Relaxed structures from a DFT study of these cases:
- MoCl5 adsorbed on a full inhibitor layer of (3-aminopropyl)triethoxysilane (bound by APTES + H* → SiC7H18NO2* + C2H6O; 1.4 per nm²) on amorphous SiO2 with 4.1 OH per nm²
- the reaction [C7H17NO2Si]H* + MoCl5 → [C7H17NO2Si]MoCl4* + HCl at a full inhibitor layer of (3-aminopropyl)triethoxysilane (bound by APTES + H* → SiC7H18NO2* + C2H6O; 1.4 per nm²) on amorphous SiO2 with 4.1 OH per nm²
- the reaction O-H* + MoCl5 → O-MoCl4* + HCl at a full inhibitor layer of (3-aminopropyl)triethoxysilane (bound by APTES + H* → SiC7H18NO2* + C2H6O; 1.4 per nm²) on amorphous SiO2 with 4.1 OH per nm²
- MoCl5 adsorbed on a full inhibitor layer of (3-aminopropyl)triethoxysilane (bound by APTES + H* → SiC7H18NO2* + C2H6O; 1.4 per nm²), less one molecule per cell, on amorphous SiO2 with 4.1 OH per nm²
- the reaction O-H* + MoCl5 → O-MoCl4* + HCl at a full inhibitor layer of (3-aminopropyl)triethoxysilane (bound by APTES + H* → SiC7H18NO2* + C2H6O; 1.4 per nm²), less one molecule per cell, on amorphous SiO2 with 4.1 OH per nm²
- the reaction [C7H17NO2Si]H* + MoCl5 → [C7H17NO2Si]MoCl4* + HCl at a full inhibitor layer of (3-aminopropyl)triethoxysilane (bound by APTES + H* → SiC7H18NO2* + C2H6O; 1.4 per nm²), less one molecule per cell, on amorphous SiO2 with 4.1 OH per nm²

They can include metastable forms and reference structures, such as a clean host or a free molecule. Learned potentials proposed many of the starting structures, and made any amorphous part.

A slab (C7H29NO62Si30), relaxed in r2SCAN+rVV10 with the first 34 atoms held:
129
Lattice="12.0481 0 0 -0.1842 12.0409 0 0 0 27.5" pbc="T T F"
H 6.495 8.504 6
H 1.397 2.37 6.221
H 5.891 4.253 6.189
H 11.44 11.547 6.235
O 0.269 11.591 6.618
O 0.771 2.226 6.933
O 8.161 3.645 7.092
H 10.633 4.226 7.212
Si 6.606 3.958 7.436
Si 6.571 8.685 7.449
Si 0.771 0.764 7.654
O 7.192 10.182 7.743
H 2.94 4.14 7.884
Si 9.444 3.98 8.027
O 5.941 2.668 8.148
O 7.549 7.546 8.092
O 5.076 8.57 8.086
O 2.237 0.405 8.21
O 6.488 5.182 8.481
O 9.145 0.083 8.704
O 11.695 0.874 8.784
O 9.067 5.368 8.81
O 3.884 10.753 8.875
O 9.703 2.679 8.951
Si 7.654 6.183 8.968
Si 7.948 10.878 9
Si 3.326 0.06 9.347
Si 10.2 1.178 9.301
Si 4.285 9.267 9.312
O 8.806 9.659 9.647
O 2.968 8.441 9.835
O 6.863 11.426 10.101
O 5.329 9.28 10.562
O 2.308 11.819 10.685
Si 3.02 4.296 9.327
O 3.026 5.89 9.464
O 4.471 1.162 9.659
Si 5.365 2.511 9.666
O 4.383 3.741 9.992
O 1.802 3.592 10.135
O 7.304 6.446 10.52
Si 2.853 7.023 10.57
O 6.531 2.613 10.799
O 10.342 1.1 10.904
O 1.395 6.802 11.248
Si 9.176 9.468 11.22
O 11.713 3.29 11.52
O 10.653 10.011 11.502
Si 1.28 3.32 11.644
O 4.124 7.034 11.589
O 8.993 7.957 11.734
Si 7.091 11.496 11.707
O 9.03 3.181 11.785
Si 10.444 2.375 11.908
Si 4.969 8.399 11.922
O 7.965 0.859 12.048
Si 7.598 2.433 12.01
Si 7.659 7.059 11.964
Si 1.987 0.289 12.129
O 8.139 10.34 12.111
O 1.931 1.929 12.211
O 0.302 11.811 12.337
O 6.403 7.949 12.52
O 1.666 4.592 12.613
Si 1.143 6.143 12.711
O 5.84 11.347 12.719
Si 11.407 10.601 12.801
O 3.983 9.267 12.86
O 7.985 5.92 13.049
O 11.68 6.181 13.296
O 2.715 11.616 13.264
O 10.749 1.853 13.4
O 0.223 9.353 13.35
O 7.077 2.767 13.504
O 1.933 7.183 13.695
O 10.353 11.252 13.873
Si 3.35 10.28 13.955
H 7.794 10.094 14.236
H 4.472 5.268 14.296
Si 1.141 8.463 14.353
Si 5.928 11.313 14.376
Si 10.287 0.726 14.455
H 2.476 3.509 14.537
Si 8.408 5.93 14.619
O 8.751 1.03 14.818
O 9.672 6.94 14.837
Si 7.357 1.881 14.867
Si 11.239 6.517 14.858
O 2.263 9.495 14.88
O 7.131 10.365 14.878
O 4.523 10.759 14.933
O 6.195 0.769 14.954
O 8.935 4.449 15.067
H 5.172 4.046 15.347
C 4.624 4.995 15.346
H 9.861 4.473 15.407
O 0.1 7.777 15.396
O 7.152 6.383 15.496
C 2.566 3.538 15.621
O 11.257 0.954 15.748
O 11.39 5.209 15.775
H 2.63 5.678 15.837
H 0.741 2.601 15.916
H 3.165 2.67 15.922
H 0.177 4.564 15.883
C 3.271 4.816 16.049
H 7.836 3.54 16.13
O 7.226 2.783 16.192
N 1.2 3.469 16.187
Si 5.683 6.246 16.208
O 4.893 7.665 16.204
H 11.196 0.314 16.46
H 4.799 9.565 16.923
H 3.41 4.794 17.137
H 1.258 3.449 17.201
C 4.822 8.554 17.325
H 2.689 8.361 17.519
H 7.935 5.341 17.745
O 5.926 5.847 17.771
H 5.719 8.449 17.942
C 3.581 8.268 18.142
C 7.046 5.216 18.377
H 6.846 4.145 18.461
H 3.619 7.259 18.555
H 3.499 8.977 18.969
H 7.517 6.892 19.646
C 7.289 5.829 19.738
H 8.128 5.336 20.232
H 6.404 5.721 20.366

A slab (C7H29NO62Si30), relaxed in r2SCAN+rVV10 with the first 34 atoms held:
129
Lattice="12.0481 0 0 -0.1842 12.0409 0 0 0 27.5" pbc="T T F"
H 6.495 8.504 6
H 1.397 2.37 6.221
H 5.891 4.253 6.189
H 11.44 11.547 6.235
O 0.269 11.591 6.618
O 0.771 2.226 6.933
O 8.161 3.645 7.092
H 10.633 4.226 7.212
Si 6.606 3.958 7.436
Si 6.571 8.685 7.449
Si 0.771 0.764 7.654
O 7.192 10.182 7.743
H 2.94 4.14 7.884
Si 9.444 3.98 8.027
O 5.941 2.668 8.148
O 7.549 7.546 8.092
O 5.076 8.57 8.086
O 2.237 0.405 8.21
O 6.488 5.182 8.481
O 9.145 0.083 8.704
O 11.695 0.874 8.784
O 9.067 5.368 8.81
O 3.884 10.753 8.875
O 9.703 2.679 8.951
Si 7.654 6.183 8.968
Si 7.948 10.878 9
Si 3.326 0.06 9.347
Si 10.2 1.178 9.301
Si 4.285 9.267 9.312
O 8.806 9.659 9.647
O 2.968 8.441 9.835
O 6.863 11.426 10.101
O 5.329 9.28 10.562
O 2.308 11.819 10.685
Si 3.019 4.294 9.327
O 3.022 5.889 9.464
O 4.471 1.162 9.659
Si 5.365 2.512 9.666
O 4.383 3.742 9.992
O 1.803 3.587 10.134
O 7.306 6.447 10.52
Si 2.851 7.022 10.569
O 6.532 2.612 10.797
O 10.343 1.101 10.904
Si 9.176 9.469 11.221
O 1.395 6.803 11.25
O 11.715 3.29 11.522
O 10.65 10.018 11.505
Si 1.282 3.318 11.644
O 4.126 7.032 11.586
O 8.995 7.959 11.735
Si 7.089 11.497 11.707
O 9.03 3.18 11.783
Si 10.445 2.375 11.909
Si 4.97 8.396 11.921
O 7.964 0.86 12.049
Si 7.597 2.433 12.009
Si 7.661 7.058 11.965
Si 1.994 0.287 12.133
O 8.136 10.34 12.111
O 1.933 1.927 12.213
O 0.31 11.805 12.35
O 6.404 7.947 12.519
O 1.672 4.592 12.608
Si 1.145 6.142 12.713
O 5.835 11.35 12.717
Si 11.404 10.601 12.807
O 3.986 9.262 12.861
O 7.989 5.919 13.047
O 11.685 6.174 13.302
O 2.732 11.617 13.262
O 10.748 1.854 13.401
O 0.209 9.346 13.358
O 7.071 2.768 13.501
O 1.934 7.184 13.696
O 10.348 11.257 13.876
Si 3.357 10.278 13.955
H 7.812 10.122 14.214
H 4.377 5.423 14.332
Si 1.137 8.461 14.356
Si 5.929 11.315 14.373
Si 10.282 0.732 14.458
H 2.434 3.584 14.563
Si 8.416 5.921 14.616
O 8.747 1.041 14.821
O 9.677 6.933 14.837
Si 7.349 1.887 14.867
Si 11.243 6.509 14.865
O 2.259 9.499 14.872
O 7.146 10.375 14.862
O 4.534 10.739 14.939
O 6.191 0.769 14.952
O 8.943 4.437 15.055
H 5.108 4.116 15.252
C 4.574 5.068 15.35
H 9.866 4.462 15.401
O 0.104 7.77 15.402
O 7.162 6.371 15.497
C 2.546 3.58 15.646
O 11.253 0.958 15.752
O 11.388 5.203 15.784
H 3.157 2.708 15.908
H 0.176 4.557 15.921
H 2.596 5.711 15.947
H 0.742 2.609 15.965
H 7.819 3.549 16.13
C 3.252 4.848 16.1
O 7.208 2.793 16.188
N 1.192 3.482 16.235
Si 5.71 6.22 16.243
O 4.978 7.667 16.351
H 11.198 0.312 16.458
H 5.905 9.428 16.853
H 1.266 3.457 17.248
H 3.434 4.783 17.18
H 3.434 9.643 17.217
C 5.328 8.641 17.342
H 8.027 5.266 17.691
O 5.987 5.638 17.742
C 4.073 9.192 17.975
H 5.965 8.18 18.106
C 7.219 5.425 18.416
H 3.515 8.397 18.474
H 4.328 9.954 18.714
H 6.857 3.337 18.762
H 7.473 6.327 18.985
C 7.091 4.233 19.337
H 8.026 4.071 19.875
H 6.297 4.401 20.066

A slab (C7H29NO62Si30), relaxed in r2SCAN+rVV10 with the first 34 atoms held:
129
Lattice="12.0481 0 0 -0.1842 12.0409 0 0 0 27.5" pbc="T T F"
H 6.495 8.504 6
H 1.397 2.37 6.221
H 5.891 4.253 6.189
H 11.44 11.547 6.235
O 0.269 11.591 6.618
O 0.771 2.226 6.933
O 8.161 3.645 7.092
H 10.633 4.226 7.212
Si 6.606 3.958 7.436
Si 6.571 8.685 7.449
Si 0.771 0.764 7.654
O 7.192 10.182 7.743
H 2.94 4.14 7.884
Si 9.444 3.98 8.027
O 5.941 2.668 8.148
O 7.549 7.546 8.092
O 5.076 8.57 8.086
O 2.237 0.405 8.21
O 6.488 5.182 8.481
O 9.145 0.083 8.704
O 11.695 0.874 8.784
O 9.067 5.368 8.81
O 3.884 10.753 8.875
O 9.703 2.679 8.951
Si 7.654 6.183 8.968
Si 7.948 10.878 9
Si 3.326 0.06 9.347
Si 10.2 1.178 9.301
Si 4.285 9.267 9.312
O 8.806 9.659 9.647
O 2.968 8.441 9.835
O 6.863 11.426 10.101
O 5.329 9.28 10.562
O 2.308 11.819 10.685
Si 3.02 4.293 9.325
O 3.03 5.888 9.464
O 4.47 1.161 9.659
Si 5.366 2.51 9.667
O 4.38 3.738 9.993
O 1.796 3.591 10.128
O 7.295 6.446 10.518
Si 2.855 7.022 10.567
O 6.528 2.614 10.802
O 10.345 1.105 10.904
O 1.397 6.799 11.246
Si 9.183 9.466 11.217
O 11.71 3.301 11.524
O 10.664 10.002 11.495
Si 1.276 3.32 11.637
O 4.123 7.037 11.592
O 9.002 7.948 11.715
Si 7.101 11.476 11.72
O 9.024 3.177 11.79
Si 10.442 2.378 11.91
Si 4.973 8.4 11.92
Si 7.593 2.424 12.013
Si 7.665 7.064 11.956
Si 1.977 0.293 12.121
O 7.956 0.853 12.051
O 8.159 10.338 12.097
O 1.923 1.929 12.207
O 0.3 11.803 12.328
O 6.401 7.939 12.523
O 1.687 4.587 12.604
Si 1.16 6.135 12.707
Si 11.4 10.598 12.799
O 5.875 11.306 12.767
O 3.991 9.266 12.868
O 8.001 5.922 13.038
O 11.707 6.158 13.311
O 0.216 9.344 13.349
O 2.71 11.624 13.254
O 10.753 1.858 13.401
O 7.07 2.757 13.509
O 1.949 7.181 13.69
Si 3.34 10.293 13.94
O 10.371 11.261 13.879
Si 1.141 8.459 14.339
Si 5.927 11.272 14.426
Si 10.3 0.73 14.46
H 4.366 5.734 14.465
H 2.535 3.847 14.628
Si 8.449 5.946 14.595
O 8.77 1.05 14.84
O 9.714 6.944 14.822
Si 7.363 1.879 14.874
Si 11.27 6.506 14.869
O 2.26 9.494 14.867
O 4.483 10.769 14.949
O 6.237 0.734 14.968
O 7.066 10.285 14.998
O 8.93 4.459 15.064
H 5.148 4.426 15.332
H 9.848 4.459 15.417
O 0.133 7.764 15.406
H 6.726 9.459 15.381
C 4.593 5.364 15.472
O 7.224 6.473 15.475
O 11.282 0.962 15.747
C 2.645 3.79 15.71
O 11.399 5.211 15.808
H 3.304 2.94 15.925
H 0.901 2.701 15.967
H 0.205 4.609 15.967
H 2.593 5.902 16.124
O 7.18 2.787 16.191
H 7.761 3.563 16.157
C 3.293 5.066 16.231
N 1.297 3.585 16.283
Si 5.821 6.481 16.287
O 5.463 8.086 16.338
H 11.244 0.296 16.436
H 3.691 9.024 16.786
H 1.362 3.517 17.294
H 3.494 4.953 17.303
C 4.551 8.618 17.318
H 5.584 10.499 17.491
H 8.677 5.186 17.743
O 6.029 5.902 17.797
H 4.202 7.809 17.971
C 5.232 9.692 18.134
H 7.496 7.287 18.316
C 8.181 5.281 18.711
C 7.089 6.327 18.657
H 6.085 9.286 18.681
H 4.529 10.113 18.855
H 7.764 4.311 18.981
H 8.937 5.559 19.449
H 6.656 6.485 19.648

A slab (C7Cl5H29MoNO62Si30, net moment 1 μB), relaxed in r2SCAN+rVV10 with the first 34 atoms held:
135
Lattice="12.0481 0 0 -0.1842 12.0409 0 0 0 27.5" pbc="T T F"
H 6.495 8.504 6
H 1.397 2.37 6.221
H 5.891 4.253 6.189
H 11.44 11.547 6.235
O 0.269 11.591 6.618
O 0.771 2.226 6.933
O 8.161 3.645 7.092
H 10.633 4.226 7.212
Si 6.606 3.958 7.436
Si 6.571 8.685 7.449
Si 0.771 0.764 7.654
O 7.192 10.182 7.743
H 2.94 4.14 7.884
Si 9.444 3.98 8.027
O 5.941 2.668 8.148
O 7.549 7.546 8.092
O 5.076 8.57 8.086
O 2.237 0.405 8.21
O 6.488 5.182 8.481
O 9.145 0.083 8.704
O 11.695 0.874 8.784
O 9.067 5.368 8.81
O 3.884 10.753 8.875
O 9.703 2.679 8.951
Si 7.654 6.183 8.968
Si 7.948 10.878 9
Si 3.326 0.06 9.347
Si 10.2 1.178 9.301
Si 4.285 9.267 9.312
O 8.806 9.659 9.647
O 2.968 8.441 9.835
O 6.863 11.426 10.101
O 5.329 9.28 10.562
O 2.308 11.819 10.685
Si 3.017 4.289 9.326
O 3.022 5.883 9.461
O 4.471 1.161 9.658
Si 5.363 2.511 9.663
O 4.381 3.738 9.995
O 1.8 3.57 10.127
O 7.31 6.439 10.524
Si 2.853 7.02 10.564
O 6.54 2.608 10.784
O 10.345 1.103 10.906
O 1.393 6.804 11.234
Si 9.176 9.463 11.219
O 11.719 3.287 11.543
O 10.659 10.002 11.491
Si 1.29 3.315 11.643
O 4.129 7.028 11.578
O 8.993 7.956 11.735
Si 7.087 11.494 11.708
O 9.03 3.176 11.798
Si 10.446 2.376 11.913
Si 4.969 8.393 11.919
Si 7.591 2.433 12.005
Si 7.662 7.053 11.972
Si 1.997 0.28 12.136
O 7.963 0.859 12.057
O 8.141 10.341 12.108
O 1.927 1.919 12.218
O 0.314 11.788 12.361
O 6.405 7.949 12.518
O 1.69 4.596 12.585
Si 1.155 6.145 12.7
O 5.832 11.345 12.714
Si 11.406 10.579 12.798
O 3.984 9.258 12.858
O 7.99 5.928 13.068
O 11.699 6.165 13.29
O 2.736 11.613 13.263
O 10.741 1.837 13.414
O 0.182 9.332 13.391
O 7.037 2.785 13.482
O 1.947 7.194 13.67
O 10.312 11.253 13.828
Si 3.357 10.269 13.959
H 7.76 10.062 14.207
H 4.399 5.64 14.345
Si 10.183 0.697 14.395
Si 1.141 8.446 14.368
Si 5.92 11.326 14.373
H 2.54 3.747 14.492
Si 8.429 5.95 14.639
O 8.695 1.074 14.81
O 9.717 6.928 14.834
O 6.145 0.789 14.937
Si 7.284 1.919 14.859
Si 11.272 6.473 14.867
O 2.256 9.497 14.87
O 7.174 10.445 14.868
O 4.536 10.731 14.937
O 8.92 4.454 15.087
H 5.171 4.303 15.186
C 4.619 5.239 15.341
H 9.846 4.46 15.429
O 0.145 7.717 15.415
O 7.208 6.465 15.523
C 2.648 3.689 15.573
O 11.412 5.145 15.749
O 11.079 0.802 15.815
H 3.279 2.822 15.8
H 0.9 2.636 15.851
H 0.238 4.525 15.892
H 2.635 5.799 16.005
H 7.772 3.57 16.137
C 3.317 4.946 16.098
O 7.151 2.822 16.177
N 1.299 3.52 16.158
Si 5.751 6.361 16.273
O 5.055 7.824 16.373
Cl 10.17 10.076 16.916
H 5.922 9.586 16.973
H 1.385 3.434 17.168
H 3.516 4.818 17.168
H 3.433 9.749 17.242
C 5.341 8.772 17.412
Mo 10.917 0.184 17.502
H 8 5.221 17.705
O 5.999 5.768 17.767
C 4.048 9.277 18.008
H 5.955 8.297 18.185
C 7.206 5.418 18.435
H 3.483 8.454 18.45
Cl 0.594 11.355 18.394
Cl 8.895 0.349 18.477
Cl 11.458 2.174 18.574
Cl 3.313 1.972 18.678
H 6.657 3.357 18.699
H 2.3 1.179 18.776
H 4.257 10.013 18.788
H 7.531 6.273 19.038
C 6.971 4.206 19.307
H 7.89 3.936 19.832
H 6.197 4.415 20.047

A slab (C7Cl4H28MoNO62Si30, net moment 1 μB), relaxed in r2SCAN+rVV10 with the first 34 atoms held:
133
Lattice="12.0481 0 0 -0.1842 12.0409 0 0 0 27.5" pbc="T T F"
H 6.495 8.504 6
H 1.397 2.37 6.221
H 5.891 4.253 6.189
H 11.44 11.547 6.235
O 0.269 11.591 6.618
O 0.771 2.226 6.933
O 8.161 3.645 7.092
H 10.633 4.226 7.212
Si 6.606 3.958 7.436
Si 6.571 8.685 7.449
Si 0.771 0.764 7.654
O 7.192 10.182 7.743
H 2.94 4.14 7.884
Si 9.444 3.98 8.027
O 5.941 2.668 8.148
O 7.549 7.546 8.092
O 5.076 8.57 8.086
O 2.237 0.405 8.21
O 6.488 5.182 8.481
O 9.145 0.083 8.704
O 11.695 0.874 8.784
O 9.067 5.368 8.81
O 3.884 10.753 8.875
O 9.703 2.679 8.951
Si 7.654 6.183 8.968
Si 7.948 10.878 9
Si 3.326 0.06 9.347
Si 10.2 1.178 9.301
Si 4.285 9.267 9.312
O 8.806 9.659 9.647
O 2.968 8.441 9.835
O 6.863 11.426 10.101
O 5.329 9.28 10.562
O 2.308 11.819 10.685
Si 3.02 4.294 9.327
O 3.031 5.889 9.457
O 4.47 1.162 9.659
Si 5.364 2.51 9.665
O 4.382 3.739 9.993
O 1.802 3.589 10.137
O 7.3 6.442 10.522
Si 2.859 7.019 10.565
O 6.534 2.61 10.794
O 10.343 1.103 10.905
O 1.404 6.792 11.245
Si 9.184 9.465 11.216
O 11.72 3.291 11.539
O 10.67 9.999 11.49
O 4.135 7.03 11.58
Si 1.289 3.319 11.65
O 9 7.951 11.719
Si 7.098 11.481 11.716
O 9.027 3.179 11.786
Si 10.444 2.38 11.903
Si 4.971 8.398 11.918
Si 7.592 2.433 12.01
Si 7.664 7.063 11.962
Si 1.993 0.284 12.132
O 7.951 0.859 12.067
O 8.162 10.345 12.095
O 1.93 1.922 12.216
O 0.312 11.795 12.353
O 6.408 7.957 12.523
O 1.689 4.588 12.613
Si 1.162 6.14 12.712
O 5.855 11.309 12.74
Si 11.411 10.581 12.797
O 3.983 9.257 12.86
O 7.987 5.936 13.062
O 11.704 6.166 13.3
O 2.733 11.617 13.259
O 10.73 1.841 13.4
O 0.205 9.333 13.368
O 7.065 2.793 13.496
O 1.953 7.189 13.685
O 10.342 11.249 13.851
Si 3.352 10.276 13.952
Si 10.201 0.698 14.392
H 4.389 5.721 14.409
Si 1.147 8.455 14.362
Si 5.924 11.31 14.399
Si 8.404 6.038 14.633
H 2.529 3.838 14.671
O 8.719 1.076 14.841
O 9.71 6.994 14.795
O 6.177 0.778 14.93
Si 7.307 1.918 14.869
Si 11.254 6.515 14.857
O 2.262 9.499 14.871
H 7.146 9.503 14.907
O 4.522 10.736 14.939
O 7.175 10.464 14.967
O 8.826 4.566 15.197
H 5.173 4.425 15.302
C 4.625 5.368 15.419
O 7.186 6.682 15.447
O 0.143 7.741 15.412
H 9.75 4.546 15.541
O 11.133 0.845 15.777
C 2.651 3.832 15.755
O 11.347 5.208 15.779
H 3.291 2.978 16.008
H 0.171 4.651 15.992
H 0.919 2.781 16.105
H 2.648 5.962 16.076
O 7.138 2.808 16.192
H 7.73 3.58 16.172
C 3.33 5.115 16.206
Si 5.775 6.534 16.275
N 1.307 3.687 16.354
O 5.101 8.01 16.36
H 5.558 9.834 17.169
H 3.543 5.044 17.279
H 3.089 9.47 17.331
Cl 11.332 10.323 17.324
H 1.372 3.68 17.369
Mo 11.025 0.527 17.546
C 5.15 8.878 17.502
H 8.148 5.652 17.697
O 6.095 5.952 17.758
Cl 10.507 2.749 18.047
C 3.765 9.056 18.08
H 5.829 8.462 18.253
C 7.342 5.777 18.429
H 3.365 8.099 18.42
Cl 8.913 11.987 18.54
Cl 0.897 0.786 18.707
H 7.06 3.67 18.758
H 3.798 9.737 18.933
H 7.561 6.684 19.004
C 7.259 4.573 19.337
H 8.202 4.44 19.87
H 6.461 4.704 20.069

A slab (C7H29NO62Si30), relaxed in r2SCAN+rVV10 with the first 34 atoms held:
129
Lattice="12.0481 0 0 -0.1842 12.0409 0 0 0 27.5" pbc="T T F"
H 6.495 8.504 6
H 1.397 2.37 6.221
H 5.891 4.253 6.189
H 11.44 11.547 6.235
O 0.269 11.591 6.618
O 0.771 2.226 6.933
O 8.161 3.645 7.092
H 10.633 4.226 7.212
Si 6.606 3.958 7.436
Si 6.571 8.685 7.449
Si 0.771 0.764 7.654
O 7.192 10.182 7.743
H 2.94 4.14 7.884
Si 9.444 3.98 8.027
O 5.941 2.668 8.148
O 7.549 7.546 8.092
O 5.076 8.57 8.086
O 2.237 0.405 8.21
O 6.488 5.182 8.481
O 9.145 0.083 8.704
O 11.695 0.874 8.784
O 9.067 5.368 8.81
O 3.884 10.753 8.875
O 9.703 2.679 8.951
Si 7.654 6.183 8.968
Si 7.948 10.878 9
Si 3.326 0.06 9.347
Si 10.2 1.178 9.301
Si 4.285 9.267 9.312
O 8.806 9.659 9.647
O 2.968 8.441 9.835
O 6.863 11.426 10.101
O 5.329 9.28 10.562
O 2.308 11.819 10.685
Si 2.998 4.294 9.33
O 2.975 5.886 9.492
O 4.471 1.165 9.662
Si 5.361 2.52 9.669
O 4.37 3.747 9.987
O 1.783 3.569 10.129
O 7.306 6.464 10.515
Si 2.835 7.031 10.593
O 6.517 2.641 10.818
O 10.348 1.101 10.9
Si 9.191 9.478 11.215
O 1.398 6.822 11.319
O 10.677 10.011 11.461
O 11.719 3.278 11.573
O 4.128 7.036 11.59
Si 1.287 3.314 11.651
O 9.007 7.971 11.732
Si 7.098 11.494 11.707
O 9.034 3.167 11.81
Si 10.448 2.351 11.936
Si 4.977 8.397 11.92
O 7.963 0.864 12.01
Si 7.595 2.432 12.016
Si 7.675 7.071 11.959
Si 2.005 0.296 12.128
O 8.165 10.357 12.113
O 1.955 1.93 12.217
O 0.322 11.814 12.322
O 6.41 7.949 12.521
O 1.714 4.58 12.604
O 5.861 11.354 12.744
Si 1.169 6.117 12.772
Si 11.468 10.562 12.752
O 3.999 9.265 12.87
O 8.019 5.925 13.018
O 0.334 9.317 13.216
O 2.741 11.63 13.261
O 10.756 1.759 13.4
O 11.726 6.091 13.4
O 7.074 2.705 13.533
O 1.959 7.148 13.773
O 10.444 11.161 13.875
Si 3.35 10.286 13.95
Si 1.146 8.466 14.338
H 7.867 10.173 14.35
Si 10.304 0.617 14.445
H 2.569 3.425 14.401
H 4.469 5.422 14.382
Si 5.927 11.292 14.399
Si 8.522 5.77 14.553
O 8.734 0.839 14.712
O 9.172 4.299 14.702
Si 7.421 1.785 14.855
H 5.083 3.889 14.924
O 9.696 6.849 14.884
O 2.265 9.502 14.873
O 7.086 10.29 14.9
O 6.197 0.746 15.005
Si 11.281 6.499 14.953
O 4.521 10.735 14.95
C 4.658 4.834 15.287
O 0.04 7.884 15.354
C 2.616 3.351 15.485
H 8.912 3.8 15.492
O 7.267 6.046 15.527
H 0.744 2.484 15.567
H 3.194 2.445 15.716
O 11.149 0.809 15.821
H 4.394 7.912 15.765
H 0.225 4.611 15.912
N 1.233 3.269 15.988
C 3.341 4.568 16.041
H 2.693 5.446 15.964
O 11.621 5.376 16.03
O 7.676 2.633 16.197
Si 5.936 5.624 16.361
H 5.8 8.73 16.462
H 10.66 1.144 16.575
H 7.049 3.243 16.667
C 4.937 8.106 16.7
H 1.247 3.07 16.985
H 3.526 4.418 17.111
O 5.405 6.864 17.251
H 3.697 9.737 17.323
O 6.339 4.457 17.462
C 4.03 8.773 17.704
H 3.152 8.155 17.902
H 8.998 4.619 18.007
H 8.346 6.263 18.092
C 8.359 5.29 18.585
H 4.563 8.929 18.643
C 6.96 4.731 18.735
H 6.972 3.779 19.269
H 6.317 5.425 19.28
H 8.809 5.418 19.571

A slab (C7Cl5H29MoNO62Si30, net moment 1 μB), relaxed in r2SCAN+rVV10 with the first 34 atoms held:
135
Lattice="12.0481 0 0 -0.1842 12.0409 0 0 0 27.5" pbc="T T F"
H 6.495 8.504 6
H 1.397 2.37 6.221
H 5.891 4.253 6.189
H 11.44 11.547 6.235
O 0.269 11.591 6.618
O 0.771 2.226 6.933
O 8.161 3.645 7.092
H 10.633 4.226 7.212
Si 6.606 3.958 7.436
Si 6.571 8.685 7.449
Si 0.771 0.764 7.654
O 7.192 10.182 7.743
H 2.94 4.14 7.884
Si 9.444 3.98 8.027
O 5.941 2.668 8.148
O 7.549 7.546 8.092
O 5.076 8.57 8.086
O 2.237 0.405 8.21
O 6.488 5.182 8.481
O 9.145 0.083 8.704
O 11.695 0.874 8.784
O 9.067 5.368 8.81
O 3.884 10.753 8.875
O 9.703 2.679 8.951
Si 7.654 6.183 8.968
Si 7.948 10.878 9
Si 3.326 0.06 9.347
Si 10.2 1.178 9.301
Si 4.285 9.267 9.312
O 8.806 9.659 9.647
O 2.968 8.441 9.835
O 6.863 11.426 10.101
O 5.329 9.28 10.562
O 2.308 11.819 10.685
Si 3.021 4.302 9.332
O 3.036 5.897 9.461
O 4.472 1.162 9.659
Si 5.368 2.511 9.668
O 4.384 3.741 9.992
O 1.806 3.625 10.168
O 7.297 6.458 10.513
Si 2.859 7.023 10.575
O 6.534 2.612 10.803
O 10.339 1.093 10.903
Si 9.187 9.469 11.215
O 1.411 6.785 11.269
O 11.72 3.27 11.544
O 10.667 10.013 11.47
O 4.131 7.036 11.594
Si 1.284 3.326 11.674
O 9 7.959 11.733
Si 7.098 11.495 11.704
O 9.037 3.172 11.79
Si 10.447 2.354 11.926
Si 4.973 8.402 11.925
Si 7.602 2.433 12.016
Si 7.662 7.063 11.955
Si 2.001 0.299 12.132
O 7.962 0.858 12.056
O 8.149 10.341 12.109
O 1.961 1.939 12.223
O 0.309 11.838 12.327
O 6.41 7.953 12.521
O 1.645 4.587 12.671
Si 1.136 6.145 12.736
O 5.847 11.334 12.717
Si 11.415 10.617 12.768
O 3.984 9.269 12.86
O 7.992 5.902 13.015
O 11.65 6.208 13.284
O 0.266 9.377 13.287
O 2.736 11.626 13.262
O 10.737 1.824 13.414
O 7.083 2.768 13.511
O 1.904 7.191 13.729
O 10.337 11.239 13.82
Si 3.361 10.287 13.957
H 4.456 5.266 14.118
H 7.827 10.144 14.17
Si 1.136 8.51 14.343
Si 5.935 11.311 14.369
Si 10.293 0.685 14.482
Si 8.382 5.925 14.591
H 2.652 2.965 14.737
O 8.762 1.045 14.847
Si 11.198 6.628 14.809
O 9.623 6.969 14.805
O 7.157 10.344 14.836
O 6.213 0.76 14.947
Si 7.368 1.886 14.878
O 2.268 9.517 14.883
O 4.545 10.742 14.936
H 5.191 4.037 15.135
O 8.931 4.456 15.053
C 4.606 4.962 15.159
H 9.836 4.44 15.41
O 7.103 6.364 15.43
O 0.035 7.881 15.364
H 2.49 5.373 15.454
O 11.501 5.3 15.711
O 11.255 0.714 15.772
C 2.815 3.259 15.778
H 0.743 2.964 15.894
C 3.262 4.721 15.868
Si 5.616 6.204 16.104
O 4.824 7.623 16.103
H 3.589 2.617 16.204
O 7.182 2.777 16.203
H 7.788 3.531 16.217
H 7.683 9.442 16.395
H 11.007 1.286 16.515
N 1.559 3.034 16.502
H 11.655 5.393 16.66
H 3.337 4.964 16.931
H 4.376 9.419 16.942
H 2.429 7.855 17.271
C 4.518 8.392 17.278
Cl 8.218 8.904 17.453
O 5.801 5.722 17.644
H 7.857 5.485 17.746
Cl 10.864 3.03 17.809
C 3.275 7.871 17.962
H 5.37 8.371 17.963
Mo 1.171 3.035 18.332
C 6.959 5.262 18.335
H 3.437 6.86 18.342
H 6.883 4.176 18.442
H 3.012 8.512 18.807
Cl 3.372 3.111 18.941
Cl 0.843 5.211 18.964
Cl 0.9 0.943 19.127
H 7.152 7.012 19.574
C 7.046 5.932 19.686
H 7.909 5.552 20.237
H 6.147 5.728 20.27
